Relaxed structures: Co(0001) on HfN(001) (rock salt structure)

The metal film is strained to fit the substrate, and the learned potential PET-MAD placed it. DFT then relaxed the substrate's upper half and the film's two nearest planes, with the rest of the film rigid.

The substrate's slab alone (32 Hf and 32 N atoms), relaxed in r2SCAN+rVV10:
64
Lattice="6.3852 6.3852 0 -6.3852 6.3852 0 0 0 26.1729" pbc="T T F"
N -1.596 1.596 5.5
N 1.596 1.596 5.5
N -4.789 4.788 5.5
N -1.596 4.788 5.5
N 1.596 4.788 5.5
N 4.789 4.788 5.5
N -1.596 7.981 5.5
N 1.596 7.981 5.5
Hf 0 0 5.663
Hf -3.193 3.192 5.663
Hf 0 3.192 5.663
Hf 3.193 3.192 5.663
Hf -3.193 6.385 5.663
Hf 0 6.385 5.663
Hf 3.193 6.385 5.663
Hf 0 9.578 5.663
N 0 0 7.816
Hf -1.596 1.596 7.816
Hf 1.596 1.596 7.816
N -3.193 3.193 7.816
N 0 3.193 7.816
N 3.193 3.193 7.816
Hf -4.789 4.789 7.816
Hf -1.596 4.789 7.816
Hf 1.596 4.789 7.816
Hf 4.789 4.789 7.816
N -3.193 6.385 7.816
N 0 6.385 7.816
N 3.193 6.385 7.816
Hf -1.596 7.982 7.816
Hf 1.596 7.981 7.816
N 0 9.578 7.816
Hf 0 0 10.042
Hf -3.193 3.192 10.042
Hf 0 3.192 10.042
Hf 3.193 3.192 10.042
Hf -3.193 6.385 10.042
Hf 0 6.385 10.042
Hf 3.193 6.385 10.042
Hf 0 9.578 10.042
N -1.596 1.596 10.097
N 1.596 1.596 10.097
N -4.789 4.789 10.097
N -1.596 4.789 10.097
N 1.596 4.789 10.097
N 4.789 4.789 10.097
N -1.596 7.981 10.097
N 1.596 7.981 10.097
Hf -1.596 1.596 12.223
Hf 1.597 1.596 12.223
Hf -4.789 4.788 12.223
Hf -1.596 4.788 12.223
Hf 1.597 4.788 12.223
Hf 4.789 4.788 12.223
Hf -1.596 7.981 12.223
Hf 1.597 7.981 12.223
N 0 -0.001 12.373
N -3.192 3.192 12.373
N 0 3.192 12.373
N 3.193 3.192 12.373
N -3.192 6.385 12.373
N 0 6.385 12.373
N 3.193 6.385 12.373
N 0 9.577 12.373

The strained film alone (60 Co atoms), relaxed in r2SCAN+rVV10:
60
Lattice="6.3852 6.3852 0 -6.3852 6.3852 0 0 0 26.1729" pbc="T T F"
Co -0.495 0.684 14.715
Co 1.634 1.961 14.715
Co -0.495 3.238 14.715
Co -2.623 4.515 14.715
Co 1.634 4.515 14.715
Co -4.751 5.792 14.715
Co -0.495 5.792 14.715
Co 3.762 5.792 14.715
Co -2.623 7.069 14.715
Co 1.634 7.069 14.715
Co -0.495 8.346 14.715
Co 3.762 8.347 14.715
Co -2.623 9.624 14.715
Co 1.634 9.623 14.715
Co -0.495 10.901 14.715
Co -1.166 1.961 16.621
Co 0.962 3.238 16.621
Co -1.166 4.515 16.621
Co 3.091 4.515 16.621
Co -3.295 5.792 16.621
Co 0.962 5.792 16.621
Co 5.219 5.792 16.621
Co -5.423 7.069 16.621
Co -1.166 7.069 16.621
Co 3.091 7.069 16.621
Co -3.295 8.346 16.621
Co 0.962 8.346 16.621
Co -1.166 9.623 16.621
Co 3.091 9.623 16.621
Co 0.962 10.9 16.621
Co -0.493 0.682 18.643
Co 1.635 1.959 18.643
Co -0.493 3.236 18.643
Co -2.622 4.513 18.643
Co 1.635 4.513 18.643
Co -4.75 5.79 18.643
Co -0.493 5.79 18.643
Co 3.763 5.79 18.643
Co -2.622 7.067 18.643
Co 1.635 7.067 18.643
Co -0.493 8.344 18.643
Co 3.763 8.344 18.643
Co -2.622 9.621 18.643
Co 1.635 9.621 18.643
Co -0.493 10.898 18.643
Co -1.203 1.959 20.647
Co 0.926 3.236 20.647
Co -1.203 4.513 20.647
Co 3.054 4.513 20.647
Co -3.331 5.79 20.647
Co 0.926 5.79 20.647
Co 5.182 5.79 20.647
Co -5.46 7.067 20.647
Co -1.203 7.067 20.647
Co 3.054 7.067 20.647
Co -3.331 8.344 20.647
Co 0.926 8.344 20.647
Co -1.203 9.621 20.647
Co 3.054 9.621 20.647
Co 0.926 10.898 20.647
